Relaxed structures: P-62m TaN(10-10) on P-4m2 AlGaAs2(112) [zincblende (110)]

6 cells of TaN(10-10) on 2 of AlGaAs2(112), with [0001] along [1-10]; the film is strained by +2.8% and −2.7% in the plane and −0.4% along its normal. The learned potential PET-MAD placed the film on the substrate, for up to three pairs of terminations. DFT then relaxed up to 6 Å on each side of the interface, with the rest of the substrate held and the rest of the film rigid, and the same atoms of each slab alone.

The interface (22 Al, 44 As, 22 Ga, 54 N and 54 Ta atoms), relaxed in r2SCAN+rVV10:
196
Lattice="5.6511 0 0 0 16.0131 0 0 0 48" pbc="T T F"
As 4.044 1.961 6.995
As 4.072 5.956 7.004
As 4.044 9.968 6.995
As 4.072 13.963 7.004
Ga 5.232 3.949 7.68
Al 5.232 7.971 7.669
Ga 5.232 11.956 7.68
Al 5.232 15.978 7.669
Al 2.84 5.964 9.128
Al 2.84 13.971 9.128
Ga 2.84 1.949 9.153
As 1.417 7.957 9.239
Ga 2.84 9.955 9.153
As 1.417 15.963 9.239
As 1.424 3.96 9.253
As 1.424 11.967 9.253
As 4.22 1.963 11.221
Al 5.641 3.962 11.249
As 4.205 5.951 11.201
Ga 5.63 7.954 11.247
As 4.22 9.97 11.221
Al 5.641 11.969 11.249
As 4.205 13.958 11.201
Ga 5.63 15.961 11.247
Al 2.825 1.95 13.229
As 1.413 3.95 13.227
Ga 2.825 5.953 13.229
As 1.413 7.957 13.231
Al 2.825 9.957 13.229
As 1.413 11.956 13.227
Ga 2.825 13.96 13.229
As 1.413 15.964 13.231
As 4.238 1.955 15.229
Ga 0 3.959 15.231
As 4.238 5.963 15.233
Al 0 7.962 15.231
As 4.238 9.962 15.229
Ga 0 11.966 15.231
As 4.238 13.969 15.233
Al 0 15.969 15.231
Ga 2.825 1.965 17.233
As 1.413 3.969 17.235
Al 2.825 5.968 17.233
As 1.413 7.968 17.23
Ga 2.825 9.971 17.233
As 1.413 11.975 17.235
Al 2.825 13.975 17.233
As 1.413 15.974 17.23
As 4.238 1.974 19.236
Al 0 3.974 19.234
As 4.238 5.973 19.232
Ga 0 7.977 19.234
As 4.238 9.981 19.236
Al 0 11.98 19.234
As 4.238 13.98 19.232
Ga 0 15.984 19.234
Al 2.825 1.98 21.236
As 1.413 3.979 21.234
Ga 2.825 5.983 21.236
As 1.413 7.987 21.238
Al 2.825 9.986 21.236
As 1.413 11.986 21.234
Ga 2.825 13.989 21.236
As 1.413 15.993 21.238
Al 5.545 7.973 23.096
As 4.299 10.044 23.13
As 4.272 5.92 23.19
As 4.223 1.994 23.281
Ga 0.066 3.979 23.295
Ga 0.069 12.007 23.312
As 4.208 13.978 23.29
Al 5.65 15.982 23.324
As 1.572 7.968 24.776
Ga 2.879 9.973 25.06
Ga 2.689 2.046 25.229
Al 2.936 6.059 25.194
Al 2.727 13.866 25.27
As 1.379 4.14 25.422
As 1.344 11.846 25.44
As 1.37 15.969 25.442
Ga 0.537 7.975 26.84
As 4.238 9.667 27.037
As 4.152 2.208 27.213
As 4.231 13.663 27.178
As 4.123 6.516 27.293
Al 5.463 4.516 27.389
Ga 5.406 15.995 27.393
Al 0.126 11.46 27.75
Ta 2.707 8.355 29.153
N 5.579 4.585 29.308
Ta 5.509 8.331 29.261
Ta 2.709 13.681 29.346
Ta 5.562 2.587 29.415
Ta 2.704 2.694 29.357
N 2.721 4.627 29.388
N 2.709 10.275 29.415
N 5.572 10.314 29.379
Ta 5.538 13.698 29.43
N 2.715 15.607 29.44
N 5.566 15.739 29.365
Ta 1.317 5.331 30.704
Ta 4.12 5.331 30.702
Ta 1.321 10.782 30.81
Ta 4.122 10.785 30.794
Ta 1.327 0.093 30.86
Ta 4.119 0.104 30.859
N 2.713 7.045 30.862
N 5.534 7.027 30.887
N 2.717 12.437 31.029
N 5.539 12.435 31.04
N 2.725 1.707 31.136
N 5.547 1.684 31.186
N 5.54 4.384 32.034
N 2.714 9.695 32.048
N 5.541 9.693 32.032
N 2.721 4.393 32.055
N 2.718 15.041 32.109
N 5.541 15.037 32.077
Ta 1.302 8.065 32.2
Ta 4.125 8.067 32.204
Ta 1.306 2.785 32.334
Ta 4.131 2.786 32.337
Ta 1.305 13.438 32.307
Ta 4.126 13.439 32.304
N 2.714 7.499 33.75
N 5.541 7.496 33.749
Ta 2.719 0.1 33.822
Ta 5.538 0.093 33.811
N 2.717 2.17 33.811
N 5.542 2.167 33.815
Ta 2.717 5.441 33.788
Ta 5.541 5.437 33.78
Ta 2.718 10.75 33.791
Ta 5.537 10.746 33.785
N 2.717 12.818 33.798
N 5.539 12.818 33.796
Ta 1.303 2.738 35.288
Ta 4.129 2.738 35.288
Ta 1.303 8.075 35.288
Ta 4.129 8.075 35.288
Ta 1.303 13.413 35.288
Ta 4.129 13.413 35.288
N 2.716 4.363 35.542
N 5.541 4.363 35.542
N 2.716 9.701 35.542
N 5.541 9.701 35.542
N 2.716 15.038 35.542
N 5.541 15.038 35.542
N 2.716 1.694 36.524
N 5.542 1.694 36.524
N 2.716 7.032 36.524
N 5.542 7.032 36.524
N 2.716 12.369 36.524
N 5.542 12.369 36.524
Ta 1.303 0.079 36.783
Ta 4.128 0.079 36.783
Ta 1.303 5.417 36.783
Ta 4.128 5.417 36.783
Ta 1.303 10.755 36.783
Ta 4.128 10.755 36.783
Ta 2.717 2.763 38.257
Ta 5.543 2.763 38.257
N 2.716 4.832 38.294
N 5.541 4.832 38.294
Ta 2.717 8.101 38.257
Ta 5.543 8.101 38.257
N 2.716 10.17 38.294
N 5.541 10.17 38.294
Ta 2.717 13.439 38.257
Ta 5.543 13.439 38.257
N 2.716 15.508 38.294
N 5.541 15.508 38.294
Ta 1.306 0.13 39.779
Ta 4.131 0.13 39.779
Ta 1.306 5.468 39.779
Ta 4.131 5.468 39.779
Ta 1.306 10.805 39.779
Ta 4.131 10.805 39.779
N 2.716 1.74 40.113
N 5.542 1.74 40.113
N 2.716 7.078 40.113
N 5.542 7.078 40.113
N 2.716 12.416 40.113
N 5.542 12.416 40.113
N 2.718 4.464 41.048
N 5.543 4.464 41.048
N 2.718 9.802 41.048
N 5.543 9.802 41.048
N 2.718 15.14 41.048
N 5.543 15.14 41.048
Ta 1.301 2.976 41.053
Ta 4.126 2.976 41.053
Ta 1.301 8.313 41.053
Ta 4.126 8.313 41.053
Ta 1.301 13.651 41.053
Ta 4.126 13.651 41.053

The strained slab of P-62m TaN(10-10) alone (54 N and 54 Ta atoms), relaxed in r2SCAN+rVV10:
108
Lattice="5.6511 0 0 0 16.0131 0 0 0 25.6" pbc="T T F"
Ta 2.705 2.898 6.95
Ta 5.531 2.898 6.95
Ta 2.705 8.236 6.95
Ta 5.531 8.236 6.95
Ta 2.705 13.573 6.95
Ta 5.531 13.573 6.95
N 2.705 4.809 7.029
N 5.53 4.809 7.029
N 2.705 10.147 7.029
N 5.53 10.147 7.029
N 2.705 15.484 7.029
N 5.53 15.484 7.029
Ta 1.292 0.071 8.402
Ta 4.118 0.071 8.402
Ta 1.292 5.409 8.402
Ta 4.118 5.409 8.402
Ta 1.292 10.747 8.402
Ta 4.118 10.747 8.402
N 2.705 1.748 8.627
N 5.531 1.748 8.627
N 2.705 7.086 8.627
N 5.531 7.086 8.627
N 2.705 12.424 8.627
N 5.531 12.424 8.627
N 2.705 4.387 9.698
N 5.53 4.387 9.698
N 2.705 9.725 9.698
N 5.53 9.725 9.698
N 2.705 15.063 9.698
N 5.53 15.063 9.698
Ta 1.292 2.771 9.908
Ta 4.118 2.771 9.908
Ta 1.292 8.108 9.908
Ta 4.118 8.108 9.908
Ta 1.292 13.446 9.908
Ta 4.118 13.446 9.908
Ta 2.705 0.107 11.423
Ta 5.53 0.107 11.423
N 2.705 2.174 11.411
N 5.53 2.174 11.411
Ta 2.705 5.445 11.423
Ta 5.53 5.445 11.423
N 2.705 7.512 11.411
N 5.53 7.512 11.411
Ta 2.705 10.783 11.423
Ta 5.53 10.783 11.423
N 2.705 12.849 11.411
N 5.53 12.849 11.411
Ta 1.292 2.757 12.912
Ta 4.118 2.757 12.912
Ta 1.292 8.095 12.912
Ta 4.118 8.095 12.912
Ta 1.292 13.433 12.912
Ta 4.118 13.433 12.912
N 2.705 4.382 13.165
N 5.53 4.382 13.165
N 2.705 9.72 13.165
N 5.53 9.72 13.165
N 2.705 15.058 13.165
N 5.53 15.058 13.165
N 2.705 1.714 14.148
N 5.531 1.714 14.148
N 2.705 7.051 14.148
N 5.531 7.051 14.148
N 2.705 12.389 14.148
N 5.531 12.389 14.148
Ta 1.292 0.099 14.406
Ta 4.117 0.099 14.406
Ta 1.292 5.436 14.406
Ta 4.117 5.436 14.406
Ta 1.292 10.774 14.406
Ta 4.117 10.774 14.406
Ta 2.706 2.783 15.881
Ta 5.532 2.783 15.881
N 2.705 4.851 15.917
N 5.53 4.851 15.917
Ta 2.706 8.12 15.881
Ta 5.532 8.12 15.881
N 2.705 10.189 15.917
N 5.53 10.189 15.917
Ta 2.706 13.458 15.881
Ta 5.532 13.458 15.881
N 2.705 15.527 15.917
N 5.53 15.527 15.917
Ta 1.295 0.149 17.403
Ta 4.12 0.149 17.403
Ta 1.295 5.487 17.403
Ta 4.12 5.487 17.403
Ta 1.295 10.825 17.403
Ta 4.12 10.825 17.403
N 2.705 1.76 17.737
N 5.531 1.76 17.737
N 2.705 7.097 17.737
N 5.531 7.097 17.737
N 2.705 12.435 17.737
N 5.531 12.435 17.737
Ta 1.29 2.995 18.676
Ta 4.115 2.995 18.676
N 2.707 4.484 18.672
N 5.532 4.484 18.672
Ta 1.29 8.333 18.676
Ta 4.115 8.333 18.676
N 2.707 9.821 18.672
N 5.532 9.821 18.672
Ta 1.29 13.67 18.676
Ta 4.115 13.67 18.676
N 2.707 15.159 18.672
N 5.532 15.159 18.672

The interface (22 Al, 44 As, 22 Ga, 54 N and 54 Ta atoms), relaxed in r2SCAN+rVV10:
196
Lattice="5.6511 0 0 0 16.0131 0 0 0 48" pbc="T T F"
As 4.044 1.961 6.869
As 4.072 5.956 6.878
As 4.044 9.968 6.869
As 4.072 13.963 6.878
Al 5.232 7.971 7.543
Al 5.232 15.978 7.543
Ga 5.232 3.949 7.555
Ga 5.232 11.956 7.555
Ga 2.84 1.949 9.028
Al 2.84 5.964 9.002
Ga 2.84 9.955 9.028
Al 2.84 13.971 9.002
As 1.424 3.96 9.127
As 1.417 7.957 9.113
As 1.424 11.967 9.127
As 1.417 15.963 9.113
As 4.22 1.963 11.095
Al 5.641 3.962 11.123
As 4.205 5.951 11.076
Ga 5.63 7.954 11.121
As 4.22 9.97 11.095
Al 5.641 11.969 11.123
As 4.205 13.958 11.076
Ga 5.63 15.961 11.121
Al 2.825 1.95 13.104
As 1.413 3.95 13.101
Ga 2.825 5.953 13.104
As 1.413 7.957 13.106
Al 2.825 9.957 13.104
As 1.413 11.956 13.101
Ga 2.825 13.96 13.104
As 1.413 15.964 13.106
As 4.238 1.955 15.103
Ga 0 3.959 15.105
As 4.238 5.963 15.107
Al 0 7.962 15.105
As 4.238 9.962 15.103
Ga 0 11.966 15.105
As 4.238 13.969 15.107
Al 0 15.969 15.105
Ga 2.825 1.965 17.107
As 1.413 3.969 17.109
Al 2.825 5.968 17.107
As 1.413 7.968 17.105
Ga 2.825 9.971 17.107
As 1.413 11.975 17.109
Al 2.825 13.975 17.107
As 1.413 15.974 17.105
As 4.238 1.974 19.111
Al 0 3.974 19.108
As 4.238 5.973 19.106
Ga 0 7.977 19.108
As 4.238 9.981 19.111
Al 0 11.98 19.108
As 4.238 13.98 19.106
Ga 0 15.984 19.108
Al 2.825 1.98 21.11
As 1.413 3.979 21.108
Ga 2.825 5.983 21.11
As 1.413 7.987 21.112
Al 2.825 9.986 21.11
As 1.413 11.986 21.108
Ga 2.825 13.989 21.11
As 1.413 15.993 21.112
As 4.28 1.968 23.053
Ga 0.029 3.979 23.094
As 4.296 5.999 23.094
Al 0.012 7.988 23.109
Ga 5.606 11.982 23.148
As 4.188 13.972 23.137
Al 5.636 15.985 23.108
As 4.197 9.986 23.157
As 1.715 3.981 24.86
Al 2.576 13.94 24.994
As 1.379 0.017 25.106
Ga 2.985 1.922 25.117
As 1.49 7.897 25.074
Ga 2.671 10.024 25.099
Al 3.073 5.942 25.205
As 1.13 11.967 25.343
Al 0.448 4.02 26.84
As 4.59 2.11 26.928
As 3.804 14.265 27.048
Ga 0.123 8.043 27.053
As 4.429 5.769 27.251
Ga 0.202 15.945 27.297
As 3.611 10.113 27.364
Al 5.274 12.068 27.548
Ta 4.772 3.584 29.222
Ta 1.999 14.25 29.241
Ta 1.99 8.922 29.309
Ta 4.82 8.913 29.344
N 0.529 12.612 29.263
Ta 4.832 14.283 29.337
Ta 1.958 3.519 29.355
N 3.394 12.681 29.528
N 0.554 2.031 29.58
N 3.347 2.04 29.634
N 0.594 7.368 29.613
N 3.371 7.431 29.591
N 0.559 4.723 30.404
N 3.367 4.738 30.385
N 0.576 10.074 30.402
N 3.384 10.072 30.448
N 3.378 15.398 30.4
N 0.591 15.38 30.457
Ta 1.975 6.327 30.749
Ta 4.805 6.306 30.734
Ta 1.984 11.668 30.693
Ta 4.785 11.659 30.731
Ta 1.975 0.973 30.759
Ta 4.796 0.992 30.755
N 0.558 1.574 32.248
Ta 0.555 3.658 32.184
Ta 3.383 3.656 32.178
N 0.561 6.91 32.243
N 3.39 6.909 32.235
Ta 0.564 8.993 32.194
Ta 3.392 8.989 32.199
N 0.569 12.26 32.193
N 3.381 12.258 32.224
Ta 0.57 14.331 32.215
Ta 3.393 14.325 32.185
N 3.389 1.574 32.257
Ta 1.975 0.973 33.735
Ta 4.8 0.972 33.735
Ta 1.977 6.307 33.728
Ta 4.8 6.311 33.723
Ta 1.974 11.659 33.715
Ta 4.803 11.656 33.716
N 0.561 4.69 33.96
N 3.388 4.686 33.955
N 0.564 10.039 33.956
N 3.387 10.038 33.961
N 0.563 15.372 33.976
N 3.389 15.365 33.961
N 0.563 2.024 34.951
N 3.389 2.024 34.951
N 0.563 7.362 34.951
N 3.389 7.362 34.951
N 0.563 12.7 34.951
N 3.389 12.7 34.951
Ta 1.975 3.649 35.203
Ta 4.801 3.649 35.203
Ta 1.975 8.987 35.203
Ta 4.801 8.987 35.203
Ta 1.975 14.325 35.203
Ta 4.801 14.325 35.203
Ta 0.565 0.949 36.686
Ta 3.39 0.949 36.686
N 0.563 4.238 36.712
N 3.388 4.238 36.712
Ta 0.565 6.287 36.686
Ta 3.39 6.287 36.686
N 0.563 9.576 36.712
N 3.388 9.576 36.712
Ta 0.565 11.624 36.686
Ta 3.39 11.624 36.686
N 0.563 14.914 36.712
N 3.388 14.914 36.712
Ta 1.976 3.635 38.203
Ta 4.802 3.635 38.203
Ta 1.976 8.973 38.203
Ta 4.802 8.973 38.203
Ta 1.976 14.311 38.203
Ta 4.802 14.311 38.203
N 0.564 2.011 38.406
N 3.389 2.011 38.406
N 0.564 7.349 38.406
N 3.389 7.349 38.406
N 0.564 12.687 38.406
N 3.389 12.687 38.406
N 0.565 4.66 39.502
N 3.391 4.66 39.502
N 0.565 9.998 39.502
N 3.391 9.998 39.502
N 0.565 15.335 39.502
N 3.391 15.335 39.502
Ta 1.978 1.001 39.711
Ta 4.803 1.001 39.711
Ta 1.978 6.339 39.711
Ta 4.803 6.339 39.711
Ta 1.978 11.677 39.711
Ta 4.803 11.677 39.711
N 0.562 1.633 41.086
N 3.388 1.633 41.086
N 0.562 6.971 41.086
N 3.388 6.971 41.086
N 0.562 12.308 41.086
N 3.388 12.308 41.086
Ta 0.573 3.523 41.181
Ta 3.398 3.523 41.181
Ta 0.573 8.861 41.181
Ta 3.398 8.861 41.181
Ta 0.573 14.199 41.181
Ta 3.398 14.199 41.181

The strained slab of P-62m TaN(10-10) alone (54 N and 54 Ta atoms), relaxed in r2SCAN+rVV10:
108
Lattice="5.6511 0 0 0 16.0131 0 0 0 25.6" pbc="T T F"
Ta 1.961 3.425 6.886
Ta 4.786 3.425 6.886
Ta 1.961 8.763 6.886
Ta 4.786 8.763 6.886
Ta 1.961 14.1 6.886
Ta 4.786 14.1 6.886
N 0.549 1.933 7.017
N 3.374 1.933 7.017
N 0.549 7.271 7.017
N 3.374 7.271 7.017
N 0.549 12.608 7.017
N 3.374 12.608 7.017
N 0.549 4.638 7.883
N 3.374 4.638 7.883
N 0.549 9.975 7.883
N 3.374 9.975 7.883
N 0.549 15.313 7.883
N 3.374 15.313 7.883
Ta 1.962 0.87 8.225
Ta 4.787 0.87 8.225
Ta 1.962 6.208 8.225
Ta 4.787 6.208 8.225
Ta 1.962 11.546 8.225
Ta 4.787 11.546 8.225
N 0.549 1.491 9.718
N 3.374 1.491 9.718
Ta 0.549 3.564 9.69
Ta 3.374 3.564 9.69
N 0.549 6.829 9.718
N 3.374 6.829 9.718
Ta 0.549 8.902 9.69
Ta 3.374 8.902 9.69
N 0.549 12.167 9.718
N 3.374 12.167 9.718
Ta 0.549 14.239 9.69
Ta 3.374 14.239 9.69
Ta 1.961 0.883 11.212
Ta 4.787 0.883 11.212
Ta 1.961 6.221 11.212
Ta 4.787 6.221 11.212
Ta 1.961 11.558 11.212
Ta 4.787 11.558 11.212
N 0.548 4.603 11.456
N 3.374 4.603 11.456
N 0.548 9.941 11.456
N 3.374 9.941 11.456
N 0.548 15.278 11.456
N 3.374 15.278 11.456
N 0.549 1.93 12.443
N 3.374 1.93 12.443
N 0.549 7.268 12.443
N 3.374 7.268 12.443
N 0.549 12.606 12.443
N 3.374 12.606 12.443
Ta 1.961 3.555 12.695
Ta 4.787 3.555 12.695
Ta 1.961 8.893 12.695
Ta 4.787 8.893 12.695
Ta 1.961 14.231 12.695
Ta 4.787 14.231 12.695
Ta 0.55 0.855 14.178
Ta 3.376 0.855 14.178
N 0.548 4.144 14.204
N 3.374 4.144 14.204
Ta 0.55 6.193 14.178
Ta 3.376 6.193 14.178
N 0.548 9.482 14.204
N 3.374 9.482 14.204
Ta 0.55 11.53 14.178
Ta 3.376 11.53 14.178
N 0.548 14.82 14.204
N 3.374 14.82 14.204
Ta 1.962 3.541 15.695
Ta 4.787 3.541 15.695
Ta 1.962 8.879 15.695
Ta 4.787 8.879 15.695
Ta 1.962 14.217 15.695
Ta 4.787 14.217 15.695
N 0.549 1.918 15.898
N 3.375 1.918 15.898
N 0.549 7.255 15.898
N 3.375 7.255 15.898
N 0.549 12.593 15.898
N 3.375 12.593 15.898
N 0.551 4.566 16.994
N 3.377 4.566 16.994
N 0.551 9.904 16.994
N 3.377 9.904 16.994
N 0.551 15.241 16.994
N 3.377 15.241 16.994
Ta 1.963 0.907 17.203
Ta 4.789 0.907 17.203
Ta 1.963 6.245 17.203
Ta 4.789 6.245 17.203
Ta 1.963 11.583 17.203
Ta 4.789 11.583 17.203
N 0.548 1.539 18.578
N 3.373 1.539 18.578
N 0.548 6.877 18.578
N 3.373 6.877 18.578
N 0.548 12.214 18.578
N 3.373 12.214 18.578
Ta 0.559 3.429 18.673
Ta 3.384 3.429 18.673
Ta 0.559 8.767 18.673
Ta 3.384 8.767 18.673
Ta 0.559 14.105 18.673
Ta 3.384 14.105 18.673

The interface (22 Al, 44 As, 22 Ga, 54 N and 54 Ta atoms), relaxed in r2SCAN+rVV10:
196
Lattice="5.6511 0 0 0 16.0131 0 0 0 48" pbc="T T F"
As 4.044 1.961 6.893
As 4.072 5.956 6.903
As 4.044 9.968 6.893
As 4.072 13.963 6.903
Ga 5.232 3.949 7.579
Al 5.232 7.971 7.567
Ga 5.232 11.956 7.579
Al 5.232 15.978 7.567
Al 2.84 5.964 9.027
Al 2.84 13.971 9.027
Ga 2.84 1.949 9.052
As 1.417 7.957 9.138
Ga 2.84 9.955 9.052
As 1.417 15.963 9.138
As 1.424 3.96 9.151
As 1.424 11.967 9.151
As 4.22 1.963 11.119
Al 5.641 3.962 11.147
As 4.205 5.951 11.1
Ga 5.63 7.954 11.145
As 4.22 9.97 11.119
Al 5.641 11.969 11.147
As 4.205 13.958 11.1
Ga 5.63 15.961 11.145
Al 2.825 1.95 13.128
As 1.413 3.95 13.126
Ga 2.825 5.953 13.128
As 1.413 7.957 13.13
Al 2.825 9.957 13.128
As 1.413 11.956 13.126
Ga 2.825 13.96 13.128
As 1.413 15.964 13.13
As 4.238 1.955 15.127
Ga 0 3.959 15.129
As 4.238 5.963 15.132
Al 0 7.962 15.129
As 4.238 9.962 15.127
Ga 0 11.966 15.129
As 4.238 13.969 15.132
Al 0 15.969 15.129
Ga 2.825 1.965 17.131
As 1.413 3.969 17.133
Al 2.825 5.968 17.131
As 1.413 7.968 17.129
Ga 2.825 9.971 17.131
As 1.413 11.975 17.133
Al 2.825 13.975 17.131
As 1.413 15.974 17.129
As 4.238 1.974 19.135
Al 0 3.974 19.133
As 4.238 5.973 19.131
Ga 0 7.977 19.133
As 4.238 9.981 19.135
Al 0 11.98 19.133
As 4.238 13.98 19.131
Ga 0 15.984 19.133
Al 2.825 1.98 21.134
As 1.413 3.979 21.132
Ga 2.825 5.983 21.134
As 1.413 7.987 21.137
Al 2.825 9.986 21.134
As 1.413 11.986 21.132
Ga 2.825 13.989 21.134
As 1.413 15.993 21.137
Al 5.542 15.97 23.019
As 4.26 1.999 23.061
Ga 5.624 4.003 23.111
As 4.311 13.9 23.06
As 4.222 6 23.174
Al 0.013 8.001 23.234
As 4.257 10.024 23.178
Ga 0.125 11.953 23.211
As 1.471 16.008 24.81
Ga 2.754 2.023 24.943
Al 2.824 13.982 24.928
As 1.307 3.934 25.145
Al 2.785 5.888 25.171
Ga 2.854 10.116 25.216
As 1.478 8.003 25.256
As 1.294 12.113 25.387
As 4.369 2.258 26.859
As 4.001 4.69 27.035
Ga 1.173 15.113 26.98
As 3.92 15.088 26.979
As 3.969 9.27 27.262
Al 0.956 3.359 27.621
Ga 1.025 8.633 27.616
Al 5.396 13.146 27.794
N 3.937 1.687 28.632
N 1.139 1.675 28.656
N 1.125 6.951 28.742
N 1.103 12.179 28.719
N 4.021 12.207 28.689
N 3.942 6.918 28.854
Ta 2.539 0.184 28.987
Ta 5.375 0.157 28.996
Ta 2.554 10.739 28.972
Ta 5.393 10.654 29.04
Ta 2.528 5.489 29.065
Ta 5.376 5.503 29.08
Ta 3.959 2.743 30.393
Ta 1.138 2.762 30.405
Ta 1.141 13.391 30.384
Ta 3.97 13.382 30.373
N 1.139 15.491 30.437
N 3.96 15.472 30.438
N 1.134 4.824 30.546
N 3.957 4.778 30.516
Ta 3.961 8.045 30.45
Ta 1.134 8.063 30.466
N 1.164 10.115 30.515
N 3.947 10.115 30.483
Ta 2.549 0.049 31.943
Ta 5.375 0.052 31.937
Ta 2.551 5.378 32.001
Ta 5.37 5.378 32.005
Ta 2.556 10.727 31.966
Ta 5.377 10.724 31.972
N 1.135 1.679 32.176
N 3.962 1.68 32.169
N 1.135 7.009 32.234
N 3.963 7.005 32.23
N 1.136 12.367 32.175
N 3.969 12.367 32.171
N 1.137 4.319 33.221
N 3.961 4.316 33.22
N 1.141 9.679 33.208
N 3.964 9.676 33.205
N 1.137 15.019 33.186
N 3.965 15.016 33.188
Ta 2.55 2.704 33.433
Ta 5.375 2.704 33.436
Ta 2.55 8.057 33.447
Ta 5.376 8.059 33.448
Ta 2.552 13.401 33.43
Ta 5.377 13.4 33.43
Ta 1.139 0.072 34.941
Ta 3.965 0.072 34.941
N 1.137 2.12 34.943
N 3.962 2.12 34.943
Ta 1.139 5.409 34.941
Ta 3.965 5.409 34.941
N 1.137 7.458 34.943
N 3.962 7.458 34.943
Ta 1.139 10.747 34.941
Ta 3.965 10.747 34.941
N 1.137 12.796 34.943
N 3.962 12.796 34.943
Ta 2.55 2.719 36.447
Ta 5.376 2.719 36.447
Ta 2.55 8.057 36.447
Ta 5.376 8.057 36.447
Ta 2.55 13.395 36.447
Ta 5.376 13.395 36.447
N 1.137 4.339 36.676
N 3.963 4.339 36.676
N 1.137 9.676 36.676
N 3.963 9.676 36.676
N 1.137 15.014 36.676
N 3.963 15.014 36.676
N 1.138 1.677 37.7
N 3.963 1.677 37.7
N 1.138 7.015 37.7
N 3.963 7.015 37.7
N 1.138 12.352 37.7
N 3.963 12.352 37.7
Ta 2.55 0.055 37.906
Ta 5.376 0.055 37.906
Ta 2.55 5.393 37.906
Ta 5.376 5.393 37.906
Ta 2.55 10.73 37.906
Ta 5.376 10.73 37.906
N 1.137 4.82 39.432
N 3.963 4.82 39.432
N 1.137 10.158 39.432
N 3.963 10.158 39.432
N 1.137 15.495 39.432
N 3.963 15.495 39.432
Ta 1.14 2.768 39.454
Ta 3.965 2.768 39.454
Ta 1.14 8.105 39.454
Ta 3.965 8.105 39.454
Ta 1.14 13.443 39.454
Ta 3.965 13.443 39.454
Ta 2.551 0.316 40.775
Ta 5.376 0.316 40.775
Ta 2.551 5.654 40.775
Ta 5.376 5.654 40.775
Ta 2.551 10.991 40.775
Ta 5.376 10.991 40.775
N 1.139 1.686 41.093
N 3.965 1.686 41.093
N 1.139 7.024 41.093
N 3.965 7.024 41.093
N 1.139 12.361 41.093
N 3.965 12.361 41.093

The strained slab of P-62m TaN(10-10) alone (54 N and 54 Ta atoms), relaxed in r2SCAN+rVV10:
108
Lattice="5.6511 0 0 0 16.0131 0 0 0 25.6" pbc="T T F"
N 1.103 1.593 6.579
N 3.928 1.593 6.579
N 1.103 6.931 6.579
N 3.928 6.931 6.579
N 1.103 12.268 6.579
N 3.928 12.269 6.579
Ta 2.515 0.307 6.979
Ta 5.341 0.308 6.979
Ta 2.515 5.645 6.979
Ta 5.341 5.646 6.979
Ta 2.515 10.983 6.979
Ta 5.341 10.984 6.979
Ta 1.103 2.795 8.236
Ta 3.928 2.795 8.236
Ta 1.103 8.132 8.236
Ta 3.928 8.132 8.236
Ta 1.103 13.47 8.236
Ta 3.928 13.47 8.236
N 1.103 4.838 8.374
N 3.928 4.838 8.374
N 1.103 10.176 8.374
N 3.928 10.176 8.374
N 1.102 15.514 8.374
N 3.928 15.514 8.374
Ta 2.515 0.107 9.848
Ta 5.341 0.107 9.848
Ta 2.515 5.444 9.848
Ta 5.341 5.444 9.848
Ta 2.515 10.782 9.848
Ta 5.341 10.782 9.848
N 1.102 1.758 10.035
N 3.928 1.758 10.035
N 1.102 7.096 10.035
N 3.928 7.096 10.035
N 1.102 12.433 10.035
N 3.928 12.433 10.035
N 1.103 4.39 11.072
N 3.928 4.39 11.072
N 1.103 9.727 11.072
N 3.928 9.727 11.072
N 1.103 15.065 11.072
N 3.928 15.065 11.072
Ta 2.515 2.78 11.293
Ta 5.34 2.78 11.293
Ta 2.515 8.117 11.293
Ta 5.34 8.117 11.293
Ta 2.515 13.455 11.293
Ta 5.34 13.455 11.293
Ta 1.104 0.132 12.802
Ta 3.929 0.132 12.802
N 1.101 2.181 12.804
N 3.927 2.181 12.804
Ta 1.104 5.47 12.802
Ta 3.929 5.47 12.802
N 1.101 7.519 12.804
N 3.927 7.519 12.804
Ta 1.104 10.808 12.802
Ta 3.929 10.808 12.802
N 1.101 12.857 12.804
N 3.927 12.857 12.804
Ta 2.514 2.78 14.308
Ta 5.34 2.78 14.308
Ta 2.514 8.118 14.308
Ta 5.34 8.118 14.308
Ta 2.514 13.456 14.308
Ta 5.34 13.456 14.308
N 1.102 4.399 14.537
N 3.927 4.399 14.537
N 1.102 9.737 14.537
N 3.927 9.737 14.537
N 1.102 15.075 14.537
N 3.927 15.075 14.537
N 1.102 1.738 15.561
N 3.928 1.738 15.561
N 1.102 7.075 15.561
N 3.928 7.075 15.561
N 1.102 12.413 15.561
N 3.928 12.413 15.561
Ta 2.515 0.116 15.766
Ta 5.34 0.116 15.766
Ta 2.515 5.453 15.766
Ta 5.34 5.453 15.766
Ta 2.515 10.791 15.766
Ta 5.34 10.791 15.766
Ta 1.104 2.828 17.315
Ta 3.93 2.828 17.315
N 1.102 4.88 17.293
N 3.927 4.88 17.293
Ta 1.104 8.166 17.315
Ta 3.93 8.166 17.315
N 1.102 10.218 17.293
N 3.927 10.218 17.293
Ta 1.104 13.504 17.315
Ta 3.93 13.504 17.315
N 1.102 15.556 17.293
N 3.927 15.556 17.293
Ta 2.515 0.377 18.636
Ta 5.341 0.377 18.636
Ta 2.515 5.714 18.636
Ta 5.341 5.714 18.636
Ta 2.515 11.052 18.636
Ta 5.341 11.052 18.636
N 1.103 1.747 18.954
N 3.929 1.747 18.954
N 1.103 7.084 18.954
N 3.929 7.084 18.954
N 1.103 12.422 18.954
N 3.929 12.422 18.954
